Relaxed structures from a DFT study of one Ni atom on free-standing monolayer 1H-MoSe2 with O in place of one Se of the upper face

They can include metastable forms and reference structures, such as a clean host or a free molecule. Learned potentials proposed many of the starting structures, and made any amorphous part.

A slab (Mo27NiOSe53, net moment 2 μB), relaxed in r2SCAN+rVV10:
82
Lattice="14.8664 8.5831 0 -14.8664 8.5831 0 0 0 17" pbc="T T F"
Se 0.003 0.002 6.425
Se -1.662 2.849 6.613
Se -4.96 2.864 6.644
Se 1.664 2.854 6.628
Se -9.909 5.721 6.639
Se -0.001 5.725 6.639
Se 9.902 5.718 6.635
Se -11.564 8.598 6.628
Se 11.561 8.594 6.603
Se -0.001 11.44 6.644
Se -1.644 14.3 6.603
Se 1.636 14.303 6.614
Se 4.957 2.863 6.664
Se -6.611 5.725 6.658
Se -3.308 5.715 6.652
Se 3.304 5.71 6.664
Se 6.603 5.72 6.663
Se -8.27 8.59 6.664
Se -4.959 8.583 6.663
Se -1.656 8.584 6.655
Se 1.652 8.579 6.659
Se 4.953 8.582 6.663
Se 8.26 8.584 6.652
Se -6.612 11.443 6.664
Se -3.303 11.445 6.652
Se 3.295 11.445 6.652
Se 6.605 11.442 6.655
Mo 1.553 0.897 8.195
Mo 13.29 9.48 8.206
Mo -0.012 15.354 8.206
Mo -3.298 3.793 8.299
Mo -0.01 3.798 8.275
Mo 3.305 3.796 8.321
Mo 6.606 3.815 8.326
Mo -8.271 6.676 8.313
Mo -4.955 6.67 8.316
Mo -1.653 6.669 8.306
Mo 1.646 6.666 8.313
Mo 4.953 6.675 8.321
Mo 8.267 6.678 8.308
Mo 11.579 6.686 8.263
Mo -9.927 9.549 8.321
Mo -6.61 9.536 8.321
Mo -3.302 9.542 8.315
Mo -0.003 9.539 8.311
Mo 3.298 9.541 8.316
Mo 6.612 9.537 8.315
Mo 9.932 9.537 8.294
Mo -4.95 12.405 8.309
Mo -1.641 12.417 8.294
Mo 1.635 12.414 8.299
Mo 4.948 12.401 8.306
Mo 8.259 12.396 8.311
Mo 3.284 15.259 8.275
O 14.837 8.567 9.297
Se -1.619 2.771 9.917
Se 11.646 8.585 9.915
Se -1.609 14.378 9.916
Se 1.59 14.379 9.917
Se 1.602 2.869 10.011
Se 4.948 2.858 9.987
Se -6.614 5.72 9.97
Se -3.296 5.698 9.964
Se -0.01 5.697 9.955
Se 3.297 5.712 9.974
Se 6.615 5.729 9.975
Se 9.941 5.74 9.95
Se -11.582 8.537 10.01
Se -8.272 8.584 9.974
Se -4.952 8.581 9.974
Se -1.652 8.578 9.968
Se 1.646 8.579 9.97
Se 4.955 8.588 9.974
Se 8.283 8.587 9.963
Se -6.598 11.449 9.975
Se 6.603 11.448 9.968
Se 9.922 11.433 9.961
Se -3.288 11.465 9.963
Se -0.004 11.46 9.961
Se 3.286 11.464 9.963
Se 4.928 14.31 9.955
Ni 1.264 0.732 10.576

A slab (Mo27NiOSe53, net moment 2 μB), relaxed in r2SCAN+rVV10:
82
Lattice="14.8664 8.5831 0 -14.8664 8.5831 0 0 0 17" pbc="T T F"
Se 14.862 8.581 6.247
Se 1.661 2.848 6.437
Se -11.57 8.598 6.437
Se -1.662 2.84 6.451
Se 4.965 2.867 6.475
Se -6.607 5.725 6.485
Se -3.306 5.711 6.486
Se -0.002 5.726 6.462
Se 3.305 5.716 6.48
Se 6.612 5.727 6.502
Se 9.924 5.73 6.534
Se -8.264 8.588 6.48
Se -4.953 8.584 6.499
Se -1.659 8.584 6.493
Se 1.653 8.583 6.485
Se 4.957 8.585 6.499
Se 8.264 8.583 6.507
Se 11.569 8.575 6.507
Se -6.601 11.447 6.502
Se -3.302 11.449 6.507
Se -0.006 11.441 6.485
Se 3.292 11.449 6.486
Se 6.604 11.439 6.493
Se 9.905 11.441 6.485
Se -1.656 14.316 6.507
Se 1.628 14.308 6.451
Se 4.957 14.302 6.462
Mo 1.554 0.898 8.038
Mo -1.524 0.902 8.062
Mo -6.611 3.821 8.145
Mo -3.296 3.791 8.135
Mo 0.004 3.798 8.095
Mo 3.295 3.792 8.124
Mo -11.576 6.689 8.096
Mo -8.272 6.679 8.134
Mo -4.955 6.669 8.148
Mo -1.649 6.663 8.138
Mo 1.648 6.664 8.134
Mo -9.936 9.542 8.124
Mo 0.003 9.532 8.145
Mo 3.298 9.542 8.148
Mo 1.635 12.417 8.135
Mo 4.945 12.408 8.138
Mo 0.018 15.396 8.063
Mo 6.603 3.813 8.154
Mo 4.944 6.67 8.151
Mo 8.251 6.689 8.171
Mo 11.578 6.685 8.171
Mo -6.619 9.531 8.15
Mo -3.302 9.538 8.162
Mo 6.609 9.539 8.162
Mo 9.913 9.552 8.154
Mo -4.948 12.385 8.171
Mo -1.638 12.393 8.154
O 0.021 0.013 9.083
Se 1.614 2.778 9.746
Se -11.654 8.593 9.746
Se -1.596 2.799 9.757
Se 4.934 2.849 9.794
Se -4.954 2.876 9.805
Se -9.94 5.742 9.781
Se -6.62 5.729 9.8
Se -3.293 5.698 9.797
Se 0.002 5.687 9.78
Se 3.285 5.693 9.794
Se 6.585 5.721 9.815
Se -8.294 8.582 9.793
Se -4.961 8.575 9.808
Se -1.646 8.568 9.804
Se 1.651 8.57 9.8
Se 4.945 8.583 9.809
Se 8.272 8.597 9.825
Se 11.657 8.703 9.833
Se -6.62 11.427 9.814
Se -3.286 11.449 9.824
Se 0.013 11.439 9.805
Se 3.288 11.466 9.797
Se 6.596 11.458 9.804
Se -1.501 14.328 9.834
Se 1.625 14.385 9.757
Se 9.841 5.682 9.887
Ni 11.599 6.698 10.753

A slab (Mo27NiOSe53, net moment 2 μB), relaxed in r2SCAN+rVV10:
82
Lattice="14.8664 8.5831 0 -14.8664 8.5831 0 0 0 17" pbc="T T F"
Se -0.001 0.002 6.595
Se -11.57 8.604 6.748
Se 11.568 8.604 6.748
Se -1.646 14.297 6.729
Se 1.643 14.297 6.729
Se -4.959 2.868 6.779
Se -1.639 2.856 6.829
Se 1.636 2.856 6.829
Se 4.957 2.868 6.779
Se -9.911 5.726 6.758
Se -6.607 5.731 6.779
Se -3.3 5.72 6.801
Se -0.001 5.704 6.826
Se 3.298 5.72 6.801
Se 6.605 5.731 6.779
Se 9.909 5.726 6.758
Se -8.268 8.593 6.777
Se -4.955 8.586 6.786
Se -1.651 8.573 6.797
Se 1.649 8.573 6.797
Se 4.953 8.586 6.786
Se 8.266 8.593 6.777
Se -6.605 11.448 6.774
Se -3.299 11.442 6.773
Se -0.001 11.433 6.77
Se 3.296 11.442 6.773
Se 6.603 11.448 6.774
Mo -0.001 15.323 8.331
Mo -6.617 3.821 8.435
Mo -3.319 3.808 8.446
Mo 3.317 3.808 8.446
Mo 6.614 3.821 8.435
Mo -11.581 6.685 8.394
Mo -8.271 6.682 8.428
Mo -4.961 6.681 8.446
Mo 4.959 6.681 8.446
Mo 8.268 6.682 8.428
Mo 11.579 6.685 8.394
Mo -13.303 9.461 8.387
Mo -9.926 9.544 8.432
Mo -6.613 9.543 8.437
Mo -3.303 9.544 8.444
Mo -0.001 9.541 8.447
Mo 3.3 9.544 8.444
Mo 6.611 9.543 8.437
Mo 9.924 9.544 8.432
Mo 13.301 9.461 8.387
Mo -4.947 12.407 8.426
Mo -1.642 12.413 8.419
Mo 1.639 12.413 8.419
Mo 4.945 12.407 8.426
Mo -0.001 3.825 8.51
Mo -1.652 6.676 8.469
Mo 1.649 6.676 8.469
O -0.001 17.077 9.441
Se -1.607 14.366 10.044
Se 1.605 14.366 10.044
Se -9.94 5.739 10.073
Se -6.624 5.728 10.094
Se -3.319 5.723 10.109
Se -0.001 5.737 10.147
Se 3.317 5.723 10.109
Se 6.622 5.728 10.094
Se 9.938 5.739 10.073
Se -11.625 8.574 10.065
Se -8.276 8.587 10.09
Se -4.962 8.594 10.098
Se -1.655 8.597 10.111
Se 1.653 8.597 10.112
Se 4.96 8.594 10.098
Se 8.274 8.587 10.09
Se 11.623 8.574 10.065
Se -9.892 11.441 10.095
Se 9.89 11.441 10.095
Se -6.596 11.455 10.089
Se -3.292 11.469 10.087
Se -0.001 11.467 10.088
Se 3.289 11.469 10.087
Se 6.594 11.455 10.089
Se -1.71 2.881 10.207
Se 1.708 2.881 10.207
Ni -0.001 1.525 10.405

A slab (Mo27NiOSe53, net moment 2 μB), relaxed in r2SCAN+rVV10:
82
Lattice="14.8664 8.5831 0 -14.8664 8.5831 0 0 0 17" pbc="T T F"
Ni -0.001 15.204 6.28
Se -0.001 0.124 7.012
Se -1.74 14.245 7.25
Se 1.738 14.245 7.249
Se -1.672 2.871 7.337
Se 1.671 2.871 7.337
Se -11.556 8.609 7.315
Se 11.554 8.609 7.315
Se -4.966 2.873 7.381
Se 4.964 2.873 7.38
Se -9.88 5.718 7.362
Se -6.601 5.724 7.401
Se -3.307 5.721 7.397
Se -0.001 5.729 7.376
Se 3.305 5.721 7.397
Se 6.599 5.724 7.401
Se 9.878 5.718 7.362
Se -8.256 8.587 7.391
Se -4.959 8.578 7.408
Se -1.659 8.574 7.398
Se 1.656 8.574 7.399
Se 4.957 8.578 7.408
Se 8.254 8.587 7.391
Se -6.61 11.441 7.398
Se -3.314 11.423 7.383
Se -0.001 11.42 7.357
Se 3.311 11.423 7.383
Se 6.608 11.441 7.398
Mo -13.31 9.48 8.906
Mo 13.308 9.48 8.906
Mo -0.001 15.387 8.853
Mo -3.299 3.795 9.035
Mo -0.001 3.791 8.997
Mo 3.298 3.795 9.035
Mo -11.566 6.702 8.97
Mo -8.265 6.679 9.047
Mo 8.262 6.679 9.047
Mo 11.564 6.702 8.97
Mo -9.935 9.545 9.021
Mo -0.001 9.535 9.043
Mo 9.933 9.544 9.021
Mo -4.949 12.406 9.039
Mo -1.634 12.398 9.006
Mo 1.632 12.398 9.006
Mo 4.947 12.407 9.039
Mo -6.607 3.815 9.055
Mo 6.605 3.815 9.055
Mo -4.953 6.67 9.065
Mo -1.649 6.662 9.052
Mo 1.647 6.662 9.052
Mo 4.951 6.67 9.065
Mo -6.613 9.538 9.06
Mo -3.304 9.536 9.058
Mo 3.302 9.536 9.058
Mo 6.611 9.538 9.06
O -0.001 17.148 9.89
Se -1.609 2.76 10.64
Se 1.607 2.76 10.64
Se -11.67 8.589 10.625
Se 11.668 8.589 10.625
Se -1.576 14.405 10.578
Se 1.574 14.405 10.578
Se -9.955 5.747 10.678
Se -6.617 5.723 10.715
Se -3.292 5.693 10.71
Se -0.001 5.675 10.693
Se 3.29 5.693 10.71
Se 6.615 5.723 10.715
Se 9.953 5.747 10.678
Se -8.295 8.59 10.701
Se -4.957 8.584 10.72
Se -1.647 8.577 10.709
Se 1.645 8.577 10.709
Se 4.955 8.584 10.72
Se 8.293 8.589 10.701
Se -9.928 11.43 10.7
Se 9.926 11.43 10.7
Se -6.598 11.454 10.709
Se -3.28 11.473 10.693
Se -0.001 11.468 10.681
Se 3.278 11.474 10.693
Se 6.596 11.454 10.709

A slab (Mo27NiOSe53, net moment 2 μB), relaxed in r2SCAN+rVV10:
82
Lattice="14.8664 8.5831 0 -14.8664 8.5831 0 0 0 17" pbc="T T F"
Ni -0.001 1.9 6.53
Se -0.001 16.919 6.629
Se -1.852 2.947 6.899
Se 1.849 2.947 6.899
Se -0.001 5.778 7.046
Se -11.52 8.571 7.013
Se 11.518 8.571 7.013
Se -6.619 5.73 7.148
Se 6.616 5.73 7.148
Se -3.342 5.758 7.117
Se 3.34 5.758 7.117
Se -8.247 8.584 7.133
Se -1.662 8.6 7.135
Se 1.659 8.6 7.135
Se 8.245 8.584 7.133
Se -3.305 11.436 7.144
Se -0.001 11.426 7.127
Se 3.303 11.436 7.144
Se -9.851 11.457 7.111
Se 9.848 11.457 7.111
Se -4.973 14.289 7.112
Se -1.655 14.253 7.069
Se 1.653 14.253 7.069
Se 4.971 14.289 7.112
Se -4.964 8.594 7.157
Se 4.962 8.594 7.157
Se -6.594 11.444 7.152
Se 6.592 11.444 7.152
Mo -13.295 9.469 8.528
Mo 13.293 9.469 8.528
Mo -0.001 3.806 8.597
Mo -0.001 15.355 8.63
Mo -3.336 3.814 8.742
Mo 3.333 3.814 8.742
Mo -9.934 9.542 8.749
Mo 9.932 9.542 8.749
Mo -3.285 15.267 8.713
Mo 3.283 15.267 8.713
Mo -8.277 6.681 8.794
Mo -4.966 6.681 8.805
Mo -1.654 6.668 8.758
Mo 1.652 6.668 8.758
Mo 4.964 6.681 8.805
Mo 8.274 6.681 8.794
Mo -6.616 9.542 8.813
Mo -3.304 9.54 8.81
Mo -0.001 9.533 8.796
Mo 3.302 9.54 8.81
Mo 6.613 9.542 8.813
Mo -8.245 12.403 8.803
Mo -4.943 12.406 8.801
Mo -1.637 12.4 8.778
Mo 1.635 12.4 8.778
Mo 4.941 12.406 8.801
Mo 8.243 12.403 8.803
O -0.001 0.018 9.534
Se -1.591 2.756 10.243
Se 1.588 2.756 10.243
Se -11.704 8.607 10.325
Se 11.702 8.607 10.325
Se -4.936 2.849 10.428
Se 4.934 2.849 10.428
Se -0.001 5.637 10.359
Se -3.288 5.693 10.428
Se 3.286 5.693 10.428
Se -9.965 5.756 10.429
Se 9.963 5.756 10.429
Se -8.31 8.594 10.444
Se -1.646 8.555 10.447
Se 1.644 8.555 10.447
Se 8.308 8.594 10.444
Se -1.589 14.398 10.365
Se 1.587 14.398 10.365
Se -6.625 5.729 10.462
Se 6.622 5.729 10.462
Se -4.96 8.585 10.47
Se 4.958 8.585 10.47
Se -6.598 11.455 10.467
Se -3.282 11.465 10.459
Se -0.001 11.454 10.45
Se 3.28 11.465 10.459
Se 6.596 11.455 10.467

A slab (Mo27NiOSe53, net moment 2 μB), relaxed in r2SCAN+rVV10:
82
Lattice="14.8664 8.5831 0 -14.8664 8.5831 0 0 0 17" pbc="T T F"
Se -0.001 0.019 6.636
Se -4.955 2.864 6.823
Se -1.663 2.865 6.797
Se 1.66 2.865 6.797
Se 4.953 2.864 6.823
Se -6.612 5.72 6.837
Se -3.304 5.724 6.837
Se -0.001 5.743 6.832
Se 3.302 5.724 6.837
Se 6.61 5.72 6.838
Se -11.577 8.58 6.832
Se -8.272 8.578 6.842
Se 8.27 8.578 6.842
Se 11.574 8.58 6.832
Se -4.963 8.576 6.864
Se -1.648 8.601 6.89
Se 1.646 8.601 6.89
Se 4.96 8.576 6.864
Se -6.614 11.438 6.856
Se -3.339 11.419 6.857
Se 3.336 11.419 6.857
Se 6.611 11.438 6.856
Se -4.94 14.297 6.869
Se 4.938 14.297 6.869
Se -0.001 11.468 7.041
Se -1.618 14.288 7.016
Se 1.616 14.288 7.016
Mo -1.558 0.947 8.422
Mo 1.556 0.947 8.422
Mo -6.593 3.814 8.496
Mo -3.298 3.802 8.481
Mo -0.001 3.809 8.457
Mo 3.296 3.802 8.482
Mo 6.591 3.813 8.496
Mo -11.538 6.716 8.536
Mo -8.258 6.67 8.504
Mo -4.961 6.656 8.503
Mo -1.661 6.662 8.509
Mo 1.659 6.662 8.509
Mo 4.959 6.656 8.504
Mo 8.256 6.67 8.505
Mo 11.536 6.715 8.536
Mo -6.631 9.526 8.51
Mo -3.335 9.528 8.546
Mo 3.333 9.528 8.546
Mo 6.629 9.526 8.51
Mo -9.933 9.554 8.488
Mo 9.931 9.554 8.487
Mo -4.976 12.378 8.537
Mo 4.973 12.378 8.537
Mo -0.001 9.491 8.579
Mo -0.001 15.569 8.563
Mo -1.839 12.306 8.651
Mo 1.837 12.307 8.651
O -0.001 0.158 9.517
Ni -0.002 13.43 9.48
Se -1.616 2.819 10.119
Se 1.613 2.819 10.119
Se -0.001 5.688 10.146
Se -11.632 8.654 10.135
Se 11.629 8.655 10.134
Se -4.938 2.864 10.151
Se 4.935 2.863 10.151
Se -9.884 5.733 10.176
Se -6.608 5.712 10.162
Se -3.305 5.691 10.157
Se 3.303 5.691 10.157
Se 6.605 5.712 10.162
Se 9.882 5.733 10.176
Se -4.996 8.546 10.174
Se -1.681 8.535 10.199
Se 1.679 8.535 10.199
Se 4.993 8.547 10.174
Se -8.294 8.584 10.157
Se 8.292 8.584 10.158
Se -6.654 11.432 10.17
Se 6.652 11.432 10.17
Se -3.437 11.375 10.281
Se 3.435 11.375 10.281
Se -0.001 11.308 10.354
Se -1.791 14.475 10.364
Se 1.79 14.474 10.364

A slab (Mo27NiOSe53, net moment 2 μB), relaxed in r2SCAN+rVV10:
82
Lattice="14.8664 8.5831 0 -14.8664 8.5831 0 0 0 17" pbc="T T F"
Se -0.001 0.179 6.646
Se -1.811 14.404 6.737
Se 1.809 14.402 6.737
Se -0.001 11.245 6.798
Se -11.544 8.65 6.936
Se 11.542 8.651 6.936
Se -3.448 11.355 6.904
Se 3.446 11.355 6.904
Se -4.959 2.877 7.016
Se -1.674 2.912 6.961
Se 1.672 2.912 6.961
Se 4.956 2.877 7.015
Se -9.851 5.71 6.974
Se -6.599 5.713 7.032
Se -3.319 5.716 7.028
Se -0.001 5.738 7.006
Se 3.317 5.716 7.028
Se 6.597 5.713 7.032
Se 9.849 5.71 6.974
Se -4.995 8.546 7.031
Se -1.689 8.537 7
Se 1.686 8.537 7
Se 4.993 8.547 7.031
Se -8.269 8.581 7.021
Se 8.267 8.581 7.021
Se -6.656 11.425 7.023
Se 6.654 11.425 7.023
Ni -0.002 13.361 7.615
Mo -0.002 15.563 8.357
Mo -1.548 0.945 8.52
Mo 1.546 0.945 8.52
Mo -1.835 12.305 8.504
Mo 1.833 12.305 8.504
Mo -0.001 3.812 8.63
Mo -11.541 6.714 8.557
Mo 11.538 6.714 8.557
Mo -0.001 9.484 8.617
Mo -4.974 12.379 8.644
Mo 4.972 12.379 8.644
Mo -6.593 3.812 8.693
Mo -3.301 3.803 8.674
Mo 3.299 3.803 8.673
Mo 6.591 3.812 8.693
Mo -8.261 6.67 8.674
Mo -4.962 6.656 8.699
Mo -1.663 6.66 8.677
Mo 1.66 6.66 8.677
Mo 4.96 6.657 8.699
Mo 8.259 6.669 8.674
Mo -6.633 9.526 8.689
Mo -3.336 9.53 8.656
Mo 3.333 9.53 8.656
Mo 6.63 9.526 8.689
Mo -9.939 9.552 8.657
Mo 9.937 9.553 8.657
O -0.001 0.076 9.555
Se -0.001 11.486 10.126
Se -1.575 14.371 10.068
Se 1.572 14.371 10.068
Se -11.682 8.582 10.237
Se 11.679 8.582 10.237
Se -1.608 2.777 10.275
Se 1.605 2.777 10.274
Se 4.931 2.846 10.343
Se -3.295 5.698 10.349
Se -0.001 5.693 10.322
Se 3.292 5.698 10.349
Se -8.305 8.579 10.334
Se -4.966 8.578 10.341
Se -1.647 8.593 10.308
Se 1.644 8.592 10.308
Se 4.963 8.578 10.341
Se 8.302 8.579 10.334
Se -6.61 11.445 10.335
Se -3.325 11.445 10.326
Se 3.322 11.445 10.326
Se 6.608 11.445 10.336
Se 9.933 11.429 10.343
Se -4.901 14.32 10.28
Se 4.898 14.32 10.28
Se -6.624 5.718 10.354
Se 6.621 5.718 10.354
